Relaxed point defects in Sr3SnO (P63/mmc)

Each is one defect in a periodic cell, named by the atoms that it adds and removes. Nearby atoms may have rearranged, and its site needn't be the most stable one. Unless it was free, the lattice is the bulk crystal's, which may come from another functional.

One interstitial Sr atom (O12Sn12Sr37, charge +1, atomic moments summing to 0.4 μB), relaxed in r2SCAN+rVV10:
61
Lattice="0 0 12.095 10.8713 6.2766 0 0 12.5531 0" pbc="T T T"
O 3.67 6.254 0.027
O 7.262 12.565 0.024
Sr 9.089 17.746 1.442
Sr 0.101 1.946 1.476
Sr 3.725 8.272 1.473
Sn 7.312 8.334 1.466
Sr 9.049 11.478 1.505
Sn 10.812 14.515 1.536
Sr 1.905 5.264 1.564
Sr 5.439 5.298 1.601
Sr 5.626 11.41 1.623
Sr 7.245 14.528 1.577
Sn 3.79 2.329 1.842
Sr 1.517 10.997 1.979
O 10.788 18.729 3.001
O 3.65 6.329 3.053
O 7.281 12.494 3.067
Sr 9.026 7.218 4.378
Sn 0.008 4.167 4.491
Sr 1.878 7.311 4.547
Sr 1.751 13.543 4.492
Sr 9.039 13.477 4.527
Sn 7.249 4.185 4.558
Sr 3.635 4.267 4.592
Sr 5.355 7.321 4.596
Sn 3.636 10.439 4.598
Sr 7.293 10.498 4.63
Sr 5.495 13.555 4.571
Sr 10.645 16.735 4.721
O 10.803 6.275 5.988
O 3.622 6.292 6.079
O 7.282 12.544 6.078
Sr 10.615 8.366 7.227
Sn 3.639 2.116 7.422
Sr 1.738 11.576 7.469
Sr 7.309 14.606 7.5
Sr 5.357 5.232 7.564
Sr 1.877 5.254 7.582
Sr 9.033 5.312 7.596
Sr 3.621 8.295 7.584
Sn 0.01 8.39 7.589
Sn 7.218 8.378 7.557
Sr 5.488 11.569 7.589
Sr 9.036 11.612 7.638
O 10.786 6.352 8.967
O 3.637 6.22 9.095
O 7.277 12.612 9.078
Sr 1.489 1.607 9.893
Sn 3.763 10.22 10.433
Sr 0.147 10.624 10.512
Sr 5.644 13.732 10.515
Sr 5.438 7.226 10.553
Sr 1.897 7.251 10.603
Sr 9.098 7.351 10.554
Sr 7.225 10.58 10.597
Sn 10.811 10.59 10.598
Sr 9.048 13.648 10.637
Sn 7.325 16.775 10.601
Sr 3.71 4.235 10.673
O 0.429 12.574 12.038
Sr 2.889 12.692 12.026

O in place of one Sn atom (O13Sn11Sr36, charge +2), loosely relaxed in r2SCAN+rVV10:
60
Lattice="0 0 12.095 10.8713 6.2766 0 0 12.5531 0" pbc="T T T"
O 0.008 12.536 0.031
O 7.239 12.56 0.028
Sr 0.025 1.985 1.483
Sr 5.434 5.337 1.48
Sr 3.629 8.315 1.495
Sr 1.788 11.53 1.53
Sr 5.479 11.542 1.531
Sr 9.003 11.627 1.488
Sn 3.606 14.619 1.517
Sr 7.182 14.61 1.521
Sn 10.846 14.637 1.53
Sr 9.142 17.767 1.536
Sr 1.888 5.22 1.569
Sn 7.351 8.439 1.623
O 3.743 6.346 2.942
O 0.006 0.02 3.058
O 7.258 12.551 3.054
O 1.253 4.836 3.839
Sr 3.48 4.244 4.424
Sr 1.756 7.079 4.412
Sr 5.303 7.308 4.516
Sr 5.424 13.61 4.546
Sr 8.997 7.065 4.555
Sr 0.057 10.447 4.557
Sn 3.603 10.484 4.555
Sr 7.048 10.544 4.558
Sr 1.771 13.46 4.575
Sr 8.857 13.723 4.573
Sn 7.235 16.718 4.555
O 3.579 6.252 6.021
O 10.855 6.268 6.074
O 7.221 12.551 6.073
Sn 3.507 2.113 7.497
Sr 5.348 5.247 7.479
Sr 3.521 8.29 7.467
Sn 7.306 8.408 7.473
Sn 10.823 14.538 7.493
Sr 1.908 5.241 7.604
Sr 1.748 11.523 7.607
Sr 5.438 11.517 7.599
Sr 7.155 14.592 7.607
Sr 9.109 17.712 7.591
Sr 10.833 8.205 7.708
Sr 8.909 11.594 7.697
O 3.609 6.278 9.029
O 7.185 12.56 9.113
O 10.839 18.775 9.114
Sr 5.351 7.302 10.496
Sn 7.241 4.191 10.564
Sr 3.645 4.258 10.601
Sr 1.842 7.242 10.607
Sn 3.623 10.44 10.566
Sn 10.852 10.448 10.585
Sr 0.015 10.493 10.627
Sr 7.233 10.518 10.637
Sr 1.758 13.558 10.608
Sr 5.445 13.551 10.632
Sr 8.961 13.627 10.611
Sr 9.072 7.232 10.652
O 3.682 6.316 12.049

O in place of one Sn atom (O13Sn11Sr36, charge +1, atomic moments summing to 0.2 μB), relaxed in r2SCAN+rVV10:
60
Lattice="0 0 12.095 10.8713 6.2766 0 0 12.5531 0" pbc="T T T"
O 7.251 12.553 0.049
O 10.869 6.279 0.05
Sr 0.034 2.011 1.523
Sr 1.909 5.242 1.495
Sr 5.443 5.336 1.457
Sr 3.656 8.323 1.453
Sr 1.779 11.536 1.548
Sr 9.02 11.609 1.527
Sn 3.621 14.614 1.503
Sr 7.212 14.605 1.548
Sn 10.844 14.65 1.516
Sn 7.34 8.429 1.595
Sr 5.499 11.539 1.559
Sr 9.145 17.783 1.567
O 3.784 6.375 2.913
O 0.002 0.03 3.078
O 7.264 12.545 3.076
O 1.32 4.879 3.726
Sr 3.493 4.258 4.372
Sr 1.772 7.094 4.369
Sr 5.323 7.301 4.515
Sr 9.013 7.134 4.59
Sr 0.043 10.459 4.568
Sn 3.602 10.499 4.556
Sr 7.105 10.523 4.591
Sr 1.747 13.49 4.611
Sr 5.427 13.596 4.568
Sr 8.884 13.67 4.61
Sn 7.253 16.708 4.553
O 3.568 6.248 5.993
O 7.203 12.547 6.092
O 10.842 18.807 6.091
Sn 3.517 2.097 7.526
Sr 1.862 5.231 7.541
Sr 5.328 5.237 7.455
Sr 3.519 8.274 7.456
Sn 7.221 8.361 7.54
Sn 10.813 14.556 7.523
Sr 1.73 11.515 7.613
Sr 5.428 11.513 7.61
Sr 7.155 14.576 7.614
Sr 9.087 17.734 7.607
Sr 10.785 8.231 7.683
Sr 8.913 11.539 7.674
O 3.579 6.252 9.007
O 7.187 12.548 9.121
O 10.833 18.781 9.123
Sr 5.343 7.306 10.453
Sr 1.74 1.012 10.616
Sr 3.631 4.249 10.574
Sr 1.849 7.257 10.576
Sn 10.847 10.445 10.607
Sr 0.003 10.501 10.645
Sn 3.611 10.454 10.58
Sr 5.444 13.538 10.642
Sr 8.971 13.593 10.613
Sn 7.239 16.728 10.581
Sr 9.07 7.249 10.653
Sr 7.228 10.511 10.651
O 3.69 6.314 12.018

O in place of one Sr atom (O13Sn12Sr35, charge -2), relaxed in r2SCAN+rVV10:
60
Lattice="0 0 12.095 10.8713 6.2766 0 0 12.5531 0" pbc="T T T"
Sr 1.979 4.947 1.516
Sr 5.704 5.465 1.509
O 8.204 6.843 1.516
Sn 0.057 8.155 1.512
Sr 3.47 8.225 1.515
Sn 6.947 8.582 1.514
Sr 9.135 11.433 1.513
Sr 5.547 11.531 1.503
Sr 1.873 11.738 1.518
Sr 7.276 14.522 1.504
Sn 3.839 14.652 1.504
Sr 9.45 17.417 1.515
O 3.671 6.238 3.034
O 7.297 12.521 3.024
O 0.134 12.27 3.083
Sr 9.12 7.287 3.841
Sr 1.597 1.185 4.414
Sr 3.795 4.253 4.525
Sr 1.829 7.16 4.497
Sr 5.474 13.535 4.523
Sr 9.005 13.621 4.498
Sr 5.318 7.408 4.599
Sn 3.685 10.485 4.55
Sn 10.864 10.508 4.605
Sr 7.332 10.554 4.616
Sn 7.318 16.772 4.558
Sr 0.122 10.529 4.701
O 7.273 12.62 6.049
O 0.081 0.082 6.06
O 3.638 6.291 6.054
Sn 3.687 2.166 7.551
Sr 1.939 5.175 7.564
Sr 5.433 5.36 7.566
Sr 9.152 5.45 7.57
Sn 0.017 8.395 7.559
Sr 3.506 8.364 7.561
Sn 7.182 8.445 7.554
Sr 10.693 8.363 7.56
Sr 5.543 11.554 7.557
Sr 9.084 11.679 7.551
Sr 1.852 11.795 7.566
Sr 7.263 14.667 7.557
O 0.083 0.082 9.068
O 3.635 6.297 9.069
O 7.281 12.615 9.061
Sr 0.131 10.532 10.414
Sr 5.327 7.404 10.526
Sr 7.331 10.549 10.491
Sn 10.868 10.509 10.518
Sr 3.803 4.256 10.597
Sr 1.834 7.168 10.624
Sn 3.69 10.483 10.569
Sr 5.481 13.532 10.58
Sr 9.004 13.633 10.608
Sn 7.315 16.774 10.568
Sr 1.611 1.172 10.711
Sr 9.122 7.291 11.297
O 0.136 12.266 12.042
O 3.673 6.235 12.089
O 7.301 12.522 12.085

O in place of one Sr atom (O13Sn12Sr35, charge -4), loosely relaxed in r2SCAN+rVV10:
60
Lattice="0 0 12.095 10.8713 6.2766 0 0 12.5531 0" pbc="T T T"
Sr 1.812 4.977 1.511
Sr 5.373 5.165 1.511
Sr 9.225 5.53 1.514
Sn 0 8.231 1.51
Sr 3.432 8.167 1.517
O 9.713 8.302 1.515
Sn 6.724 8.366 1.509
Sr 9.199 10.63 1.514
Sr 1.742 11.5 1.513
Sr 5.523 11.498 1.51
Sr 7.433 14.422 1.511
Sn 3.77 14.604 1.505
O 3.566 6.17 3.032
O 0.131 12.238 3.103
O 7.208 12.473 3.069
Sr 9.433 7.729 3.807
Sr 9.056 13.388 4.425
Sr 1.75 13.501 4.421
Sr 5.46 7.232 4.478
Sr 1.895 7.313 4.532
Sr 5.531 13.639 4.505
Sr 3.595 4.234 4.59
Sn 7.233 4.179 4.565
Sn 3.616 10.442 4.614
Sr 7.087 10.522 4.618
Sn 0.08 4.295 4.738
Sr 10.709 16.786 4.651
O 0.068 0.075 6.051
O 3.659 6.293 6.05
O 7.25 12.585 6.052
Sn 3.666 2.138 7.549
Sr 0.064 2.084 7.557
Sr 1.858 5.347 7.564
Sr 5.37 5.255 7.564
Sr 9.068 5.641 7.562
Sn 0.015 8.391 7.556
Sr 3.702 8.351 7.556
Sn 7.19 8.473 7.55
Sr 8.997 11.544 7.56
Sr 1.734 11.579 7.552
Sr 5.447 11.688 7.561
Sr 7.386 14.644 7.559
O 0.08 0.074 9.06
O 3.655 6.304 9.074
O 7.254 12.584 9.065
Sn 0.079 4.294 10.383
Sr 3.595 4.24 10.532
Sn 3.618 10.45 10.51
Sr 7.095 10.526 10.498
Sr 10.712 16.798 10.458
Sr 5.468 7.22 10.639
Sr 1.894 7.309 10.595
Sr 5.536 13.642 10.608
Sn 7.233 16.726 10.579
Sr 9.06 13.387 10.694
Sr 1.752 13.495 10.698
Sr 9.434 7.734 11.318
O 0.128 12.241 12.017
O 7.204 12.476 12.049
O 3.569 6.166 12.092

O in place of one Sr atom (O13Sn12Sr35, charge -3, atomic moments summing to 0.4 μB), relaxed in r2SCAN+rVV10:
60
Lattice="0 0 12.095 10.8713 6.2766 0 0 12.5531 0" pbc="T T T"
Sr 2.008 4.999 1.513
Sr 5.817 5.525 1.513
O 8.161 6.652 1.518
Sn 0.091 8.091 1.509
Sr 3.516 8.262 1.513
Sn 6.881 8.676 1.518
Sr 9.097 11.39 1.512
Sr 5.501 11.631 1.503
Sr 1.882 11.737 1.516
Sr 7.271 14.538 1.508
Sn 3.817 14.676 1.505
Sr 9.506 17.331 1.513
O 3.686 6.272 3.04
O 7.285 12.552 3.028
O 0.148 12.246 3.076
Sr 9.075 7.25 3.75
Sr 1.579 1.185 4.41
Sr 3.816 4.273 4.503
Sr 1.837 7.172 4.498
Sr 9.006 13.605 4.504
Sn 0 4.245 4.619
Sr 5.327 7.431 4.592
Sn 3.663 10.51 4.593
Sr 7.312 10.536 4.562
Sr 5.476 13.547 4.55
Sn 7.317 16.734 4.594
Sr 0.13 10.534 4.724
O 7.27 12.6 6.048
O 0.074 0.08 6.062
O 3.643 6.288 6.055
Sn 3.698 2.172 7.55
Sr 1.929 5.187 7.562
Sr 5.438 5.369 7.562
Sr 9.136 5.466 7.569
Sn 0.017 8.381 7.561
Sr 3.511 8.36 7.562
Sn 7.171 8.445 7.552
Sr 10.677 8.354 7.56
Sr 5.551 11.53 7.558
Sr 9.066 11.649 7.552
Sr 1.867 11.816 7.557
Sr 7.28 14.653 7.554
O 0.086 0.071 9.058
O 3.639 6.293 9.069
O 7.278 12.598 9.062
Sr 0.139 10.537 10.398
Sn 0.003 4.244 10.506
Sr 5.336 7.423 10.528
Sn 3.667 10.504 10.53
Sr 7.312 10.536 10.546
Sn 7.319 16.739 10.534
Sr 3.82 4.271 10.623
Sr 1.846 7.178 10.625
Sr 5.481 13.545 10.555
Sr 9.012 13.609 10.61
Sr 1.587 1.18 10.708
Sr 9.081 7.262 11.393
O 0.15 12.248 12.047
O 3.69 6.267 12.083
O 7.286 12.555 12.082

Sn in place of one O atom (O11Sn13Sr36, charge -2), relaxed in r2SCAN+rVV10:
60
Lattice="0 0 12.095 10.8713 6.2766 0 0 12.5531 0" pbc="T T T"
O 7.246 12.561 -0.001
Sr 1.878 5.28 1.506
Sr 5.372 5.256 1.518
Sr 3.64 8.292 1.516
Sr 5.517 11.537 1.511
Sr 9.005 11.561 1.514
Sr 7.238 14.578 1.517
Sn 3.699 2.14 1.57
Sn 7.173 8.415 1.551
Sn 10.87 14.56 1.556
Sr 0.004 2.275 1.747
Sr 1.987 11.419 1.736
Sr 8.925 5.155 1.773
O 3.624 6.278 3.021
O 7.252 12.556 3.021
O 10.855 6.281 3.225
Sr 3.633 4.241 4.542
Sr 1.858 7.296 4.536
Sr 5.375 7.304 4.529
Sr 7.234 10.521 4.536
Sr 5.487 13.578 4.543
Sr 9.007 13.576 4.528
Sr 1.751 1.013 4.561
Sn 0.006 4.22 4.627
Sn 7.22 4.169 4.623
Sr 9.107 7.298 4.582
Sr 0.006 10.524 4.573
Sn 3.656 10.45 4.628
O 0.002 0.001 6.044
O 3.621 6.284 6.047
O 7.254 12.552 6.047
Sn 3.652 2.114 7.469
Sr 9.124 5.268 7.524
Sr 10.87 8.317 7.504
Sn 7.219 8.386 7.462
Sr 1.764 11.538 7.508
Sn 10.867 14.619 7.465
Sr 1.867 5.266 7.568
Sr 5.39 5.26 7.551
Sr 3.638 8.316 7.556
Sr 5.494 11.537 7.563
Sr 9.02 11.549 7.56
Sr 7.242 14.594 7.553
O 0.014 0.018 8.863
O 3.626 6.281 9.072
O 7.247 12.555 9.073
Sr 1.939 1.131 10.3
Sr 8.902 7.419 10.343
Sr 0.001 10.271 10.348
Sn 7.177 4.142 10.523
Sn 0.004 4.275 10.534
Sn 3.703 10.421 10.541
Sr 3.639 4.257 10.575
Sr 1.871 7.271 10.578
Sr 5.365 7.292 10.585
Sr 7.236 10.54 10.579
Sr 5.5 13.577 10.576
Sr 8.994 13.554 10.585
O 3.629 6.273 12.093
Sn 0.004 12.553 12.091

Sn in place of one O atom (O11Sn13Sr36, charge -1, atomic moments summing to 0.6 μB), relaxed in r2SCAN+rVV10:
60
Lattice="0 0 12.095 10.8713 6.2766 0 0 12.5531 0" pbc="T T T"
O 7.248 12.557 -0.001
Sr 1.877 5.289 1.506
Sr 5.355 5.251 1.515
Sr 3.648 8.287 1.513
Sn 7.184 8.405 1.545
Sr 5.519 11.535 1.508
Sr 9.002 11.573 1.514
Sr 7.227 14.567 1.513
Sn 10.868 14.576 1.55
Sn 3.684 2.131 1.561
Sr 8.884 5.133 1.762
Sr 10.867 8.576 1.76
Sr 1.994 11.402 1.754
O 3.624 6.28 3.021
O 7.249 12.556 3.022
O 10.87 6.284 3.121
Sr 3.628 4.245 4.538
Sr 1.858 7.289 4.535
Sr 5.377 7.303 4.532
Sr 7.239 10.524 4.536
Sr 5.486 13.577 4.54
Sr 9.009 13.567 4.53
Sr 1.758 1.02 4.556
Sn 0.007 4.212 4.621
Sn 7.229 4.174 4.619
Sr 9.106 7.296 4.564
Sn 3.649 10.455 4.62
Sr 10.87 16.798 4.56
O 0.002 0.002 6.043
O 3.623 6.282 6.046
O 7.251 12.555 6.047
Sr 0.005 2.039 7.523
Sn 3.645 2.108 7.471
Sr 9.117 5.262 7.53
Sn 7.224 8.381 7.47
Sr 1.767 11.539 7.523
Sn 10.867 14.624 7.471
Sr 1.865 5.268 7.563
Sr 5.389 5.261 7.553
Sr 3.639 8.312 7.557
Sr 5.497 11.533 7.562
Sr 9.016 11.548 7.557
Sr 7.245 14.592 7.555
O 0.004 0.003 8.966
O 3.625 6.28 9.071
O 7.251 12.556 9.072
Sr 1.985 1.151 10.32
Sr 8.886 7.435 10.33
Sr 0.007 10.258 10.331
Sn 7.192 4.152 10.531
Sn 0.007 4.261 10.54
Sn 3.69 10.431 10.547
Sr 3.648 4.268 10.579
Sr 1.873 7.263 10.58
Sr 5.357 7.299 10.585
Sr 7.227 10.548 10.579
Sr 8.997 13.548 10.587
Sr 5.518 13.583 10.579
Sn 0.002 0.003 12.093
O 3.627 6.278 12.093

Sn in place of one Sr atom (O12Sn13Sr35, charge -2), relaxed in r2SCAN+rVV10:
60
Lattice="0 0 12.095 10.8713 6.2766 0 0 12.5531 0" pbc="T T T"
O 3.645 6.219 0.054
O 7.261 12.587 0.072
Sn 10.206 8.874 0.86
Sr 9.248 5.461 1.308
Sr 1.734 11.469 1.393
Sn 0.037 8.286 1.537
Sn 7.164 8.481 1.484
Sn 3.772 14.645 1.503
Sr 1.749 4.918 1.593
Sr 5.379 5.228 1.572
Sr 3.552 8.217 1.587
Sr 5.491 11.578 1.592
Sr 7.3 14.633 1.587
Sr 9.059 11.7 1.674
O 0.042 12.297 2.974
O 3.665 6.233 3.094
O 7.228 12.599 3.13
Sr 1.635 1.147 4.113
Sr 9.236 7.366 4.232
Sr 0.05 10.475 4.473
Sn 7.259 4.218 4.567
Sr 3.675 4.254 4.647
Sr 1.854 7.215 4.559
Sr 5.404 7.307 4.621
Sn 3.666 10.457 4.564
Sr 7.258 10.555 4.626
Sr 5.444 13.566 4.606
Sr 8.977 13.619 4.654
Sn 0.014 4.301 4.793
O 0.019 0.074 5.897
O 3.647 6.296 6.113
O 7.227 12.583 6.128
Sr 0.011 2.07 7.426
Sr 9.15 5.327 7.357
Sr 1.821 11.743 7.411
Sn 10.866 14.643 7.514
Sn 3.653 2.139 7.59
Sr 1.88 5.272 7.639
Sr 5.411 5.323 7.636
Sr 3.563 8.343 7.613
Sn 7.236 8.385 7.569
Sr 5.519 11.517 7.647
Sr 9.013 11.576 7.631
Sr 7.212 14.613 7.644
O 0.017 0.025 8.927
O 3.622 6.289 9.139
O 7.232 12.574 9.147
Sr 0.106 10.359 10.288
Sr 9.108 7.113 10.417
Sn 10.831 10.542 10.475
Sr 3.69 4.223 10.624
Sr 5.366 7.319 10.631
Sn 3.684 10.426 10.584
Sn 7.234 16.725 10.568
Sr 1.867 7.211 10.715
Sr 7.309 10.532 10.684
Sr 5.431 13.532 10.663
Sr 8.952 13.617 10.651
Sr 1.536 1.073 10.774
O 0.119 12.011 11.842

Sn in place of one Sr atom (O12Sn13Sr35, charge -4), relaxed in r2SCAN+rVV10:
60
Lattice="0 0 12.095 10.8713 6.2766 0 0 12.5531 0" pbc="T T T"
O 0.004 12.343 0.094
Sr 1.823 5.082 1.301
Sr 5.401 5.209 1.417
Sn 0.002 8.249 1.45
Sr 3.529 8.205 1.373
Sn 6.952 8.359 1.401
Sr 9.027 11.287 1.35
Sr 5.494 11.511 1.439
Sr 7.4 14.5 1.391
Sn 3.92 14.626 1.421
Sr 9.192 5.422 1.724
Sr 1.693 11.54 1.677
Sn 0.079 2.707 2.474
O 3.567 6.196 2.92
O 7.298 12.485 2.937
O 0.049 11.983 3.305
Sr 3.458 4.189 4.408
Sr 1.888 7.277 4.406
Sr 5.379 7.251 4.367
Sr 7.333 10.485 4.45
Sr 8.981 13.533 4.416
Sr 5.503 13.581 4.39
Sn 7.226 4.172 4.548
Sn 3.678 10.42 4.545
Sr 1.71 13.433 4.529
Sr 9.213 7.259 4.581
Sn 10.836 10.666 4.858
Sr 10.84 16.631 4.871
O 3.637 6.315 5.938
O 7.211 12.598 5.96
O 0 0.038 6.219
Sr 5.363 5.277 7.399
Sr 5.467 11.609 7.426
Sn 3.645 2.14 7.502
Sr 1.865 5.331 7.472
Sr 3.633 8.357 7.459
Sn 7.215 8.406 7.501
Sr 8.993 11.581 7.482
Sr 7.255 14.624 7.482
Sr 0.041 2.102 7.698
Sn 10.864 14.687 7.651
Sr 9.09 5.438 7.759
Sr 1.769 11.693 7.77
O 3.659 6.312 8.96
O 7.214 12.579 8.98
O 10.867 6.393 9.249
Sn 0.005 4.291 10.333
Sr 3.674 4.245 10.41
Sr 7.163 10.522 10.443
Sn 7.258 4.197 10.528
Sr 1.87 7.27 10.48
Sr 5.418 7.277 10.515
Sn 3.614 10.473 10.527
Sr 9.009 13.518 10.494
Sr 5.46 13.569 10.532
Sr 10.842 16.798 10.663
Sr 1.629 1.167 11.022
Sr 9.24 7.458 10.983
O 3.631 6.212 11.944
O 7.259 12.494 11.971

Sn in place of one Sr atom (O12Sn13Sr35, charge -1, atomic moments summing to 0.5 μB), relaxed in r2SCAN+rVV10:
60
Lattice="0 0 12.095 10.8713 6.2766 0 0 12.5531 0" pbc="T T T"
O 3.652 6.239 0.052
O 7.256 12.586 0.064
Sn 10.3 8.836 1.033
Sr 1.72 11.561 1.381
Sr 9.229 17.874 1.357
Sn 0.024 8.316 1.517
Sn 7.239 8.465 1.465
Sn 3.762 14.648 1.498
Sr 1.823 4.977 1.588
Sr 5.402 5.266 1.566
Sr 3.533 8.247 1.574
Sr 5.489 11.565 1.581
Sr 9.047 11.716 1.645
Sr 7.257 14.627 1.584
O 0.022 12.284 2.986
O 3.659 6.242 3.078
O 7.232 12.593 3.113
Sr 1.615 1.155 4.136
Sr 9.196 7.299 4.266
Sn 3.669 10.446 4.548
Sr 0.078 10.463 4.485
Sr 3.704 4.244 4.631
Sn 7.26 4.214 4.56
Sr 1.855 7.212 4.556
Sr 5.388 7.315 4.615
Sr 7.278 10.547 4.609
Sr 5.434 13.541 4.603
Sr 8.958 13.637 4.642
Sn 10.863 10.558 4.706
O 0.013 0.063 5.914
O 3.639 6.286 6.104
O 7.23 12.571 6.119
Sr 9.153 5.299 7.386
Sr 10.857 8.332 7.426
Sr 1.822 11.731 7.41
Sn 10.865 14.62 7.548
Sn 3.637 2.134 7.589
Sr 1.902 5.247 7.623
Sr 5.419 5.325 7.628
Sr 3.55 8.335 7.608
Sn 7.24 8.381 7.57
Sr 5.519 11.507 7.64
Sr 9.007 11.579 7.628
Sr 7.199 14.608 7.634
O 0.016 0.028 8.934
O 3.62 6.286 9.129
O 7.237 12.569 9.139
Sr 0.095 10.41 10.338
Sr 9.114 7.141 10.458
Sr 3.704 4.23 10.624
Sn 7.24 4.183 10.569
Sr 5.36 7.336 10.617
Sn 3.664 10.438 10.586
Sn 10.827 10.49 10.552
Sr 8.953 13.626 10.644
Sr 1.612 1.07 10.685
Sr 1.857 7.208 10.695
Sr 7.309 10.535 10.675
Sr 5.437 13.527 10.651
O 0.043 12.166 11.852

Sn in place of one Sr atom (O12Sn13Sr35, charge -3, atomic moments summing to 0.4 μB), relaxed in r2SCAN+rVV10:
60
Lattice="0 0 12.095 10.8713 6.2766 0 0 12.5531 0" pbc="T T T"
O 3.621 6.197 0.035
O 7.29 12.571 0.1
Sn 10.089 8.949 0.691
Sr 9.249 5.517 1.294
Sr 1.741 11.452 1.403
Sn 0.021 8.292 1.54
Sn 3.802 14.624 1.515
Sr 1.736 4.855 1.561
Sr 5.372 5.238 1.565
Sr 3.52 8.178 1.586
Sn 7.023 8.399 1.589
Sr 5.507 11.542 1.605
Sr 7.298 14.626 1.611
Sr 9.065 11.692 1.731
O 0.037 12.303 2.971
O 3.603 6.187 3.088
O 7.218 12.587 3.159
Sr 1.613 1.169 4.094
Sr 9.222 7.381 4.229
Sr 0.052 10.488 4.475
Sr 3.676 4.246 4.641
Sn 7.252 4.21 4.583
Sr 1.837 7.2 4.55
Sr 5.393 7.304 4.563
Sn 3.646 10.469 4.584
Sr 7.247 10.543 4.648
Sr 5.428 13.548 4.623
Sr 8.965 13.617 4.684
Sn 10.869 10.572 4.778
O 0.016 0.091 5.899
O 3.656 6.305 6.095
O 7.219 12.578 6.151
Sr 0.029 2.091 7.432
Sr 9.168 5.314 7.353
Sr 1.833 11.764 7.41
Sn 0.002 8.397 7.5
Sn 3.67 2.145 7.585
Sr 1.903 5.29 7.61
Sr 5.431 5.34 7.618
Sr 3.565 8.355 7.591
Sn 7.251 8.388 7.563
Sr 5.54 11.508 7.701
Sr 9.043 11.591 7.65
Sr 7.212 14.611 7.662
O 0.021 0.038 8.928
O 3.659 6.313 9.116
O 7.253 12.572 9.171
Sr 0.129 10.379 10.286
Sn 0.062 4.327 10.361
Sr 9.063 7.095 10.368
Sr 3.681 4.226 10.586
Sn 3.698 10.43 10.586
Sn 7.241 16.715 10.566
Sr 1.876 7.215 10.678
Sr 5.354 7.338 10.662
Sr 5.448 13.499 10.693
Sr 8.969 13.617 10.665
Sr 1.516 1.106 10.811
Sr 7.425 10.494 10.76
O 0.141 12.011 11.857

Sr in place of one O atom (O11Sn12Sr37, charge +2), relaxed in r2SCAN+rVV10:
60
Lattice="0 0 12.095 10.8713 6.2766 0 0 12.5531 0" pbc="T T T"
O 3.653 6.252 0.066
O 7.196 12.585 0.068
Sr 8.953 5.257 1.442
Sr 3.587 8.323 1.549
Sr 1.747 11.578 1.492
Sr 8.983 11.644 1.532
Sn 10.827 14.668 1.481
Sr 5.32 5.272 1.649
Sr 1.827 5.358 1.62
Sn 7.15 8.365 1.574
Sr 5.473 11.525 1.581
Sr 7.234 14.597 1.615
Sn 3.701 14.671 1.741
Sr 10.47 8.422 1.831
O 10.744 6.265 2.913
O 3.556 6.286 3.103
O 7.214 12.552 3.083
Sr 10.698 16.738 4.289
Sr 1.667 0.992 4.448
Sn 3.587 10.462 4.478
Sr 3.576 4.242 4.624
Sn 7.189 4.153 4.572
Sr 8.936 7.174 4.623
Sr 1.817 7.306 4.647
Sr 5.278 7.35 4.574
Sn 10.836 10.438 4.612
Sr 7.243 10.502 4.563
Sr 5.452 13.538 4.611
Sr 8.965 13.517 4.621
O 10.799 18.732 5.926
O 3.594 6.271 6.116
O 7.199 12.518 6.103
Sr 1.623 11.182 7.108
Sr 0.019 1.923 7.455
Sr 5.433 5.303 7.516
Sr 9.082 17.676 7.505
Sn 7.255 8.333 7.582
Sr 5.48 11.475 7.611
Sr 8.972 11.49 7.608
Sr 7.189 14.533 7.603
Sn 10.82 14.543 7.558
Sn 3.578 2.083 7.662
Sr 1.865 5.221 7.656
Sr 3.669 8.257 7.679
O 10.864 18.617 8.935
O 3.697 6.258 9.115
O 7.177 12.542 9.12
Sr 2.143 12.652 9.858
Sr 9.172 7.291 10.379
Sr 10.793 16.575 10.479
Sr 3.997 4.363 10.558
Sn 10.598 10.74 10.566
Sr 8.923 13.618 10.602
Sn 7.312 16.744 10.587
Sr 1.903 7.204 10.651
Sr 5.493 7.294 10.682
Sn 3.765 10.179 10.657
Sr 7.215 10.53 10.657
Sr 5.522 13.572 10.666
Sr 1.711 2.43 11.465

Sr in place of one O atom (O11Sn12Sr37, charge +4), loosely relaxed in r2SCAN+rVV10:
60
Lattice="0 0 12.095 10.8713 6.2766 0 0 12.5531 0" pbc="T T T"
Sn 7.417 8.157 1.33
Sr 5.317 5.156 1.419
Sr 3.75 8.263 1.411
Sr 9.001 11.59 1.397
Sr 7.169 14.552 1.401
Sn 10.785 14.832 1.387
Sn 3.536 2.041 1.47
Sr 1.872 5.276 1.456
Sr 5.458 11.578 1.495
Sr 10.854 8.415 1.788
Sr 1.821 11.383 1.753
Sr 8.971 17.614 2.44
O 3.653 6.273 2.947
O 7.261 12.554 2.948
O 0.037 12.539 3.16
Sr 1.935 7.33 4.433
Sr 7.3 10.543 4.445
Sn 0.044 4.238 4.496
Sr 3.624 4.263 4.504
Sr 5.436 7.264 4.47
Sn 3.7 10.452 4.505
Sr 1.892 13.559 4.525
Sr 5.551 13.596 4.508
Sr 9.036 13.585 4.457
Sr 9.192 7.381 4.832
Sn 7.208 16.701 4.8
Sr 0.154 10.503 4.888
O 3.656 6.319 5.969
O 7.311 12.551 5.969
O 0.116 12.605 6.29
Sr 0.281 2.255 7.396
Sr 5.607 11.516 7.436
Sr 5.389 5.238 7.505
Sr 1.893 5.413 7.47
Sr 3.726 8.321 7.499
Sn 0.062 8.379 7.522
Sn 7.269 8.424 7.459
Sr 2.034 11.606 7.527
Sr 9.043 11.583 7.519
Sn 3.626 14.628 7.524
Sr 7.27 14.592 7.518
Sr 9.15 5.329 7.785
O 3.661 6.286 9
O 7.242 12.554 9.007
O 10.612 6.199 9.804
Sr 9.103 8.163 10.138
Sr 0.458 10.112 10.314
Sn 6.947 16.507 10.395
Sr 3.563 4.215 10.471
Sr 1.959 7.203 10.541
Sr 5.439 7.21 10.493
Sr 5.402 13.536 10.46
Sr 8.961 13.596 10.514
Sr 1.825 1.064 10.619
Sn 0.106 4.348 10.553
Sn 3.673 10.466 10.581
Sr 7.061 10.64 10.552
Sr 9.136 5.574 11.636
O 3.658 6.239 12.037
O 7.197 12.568 12.041
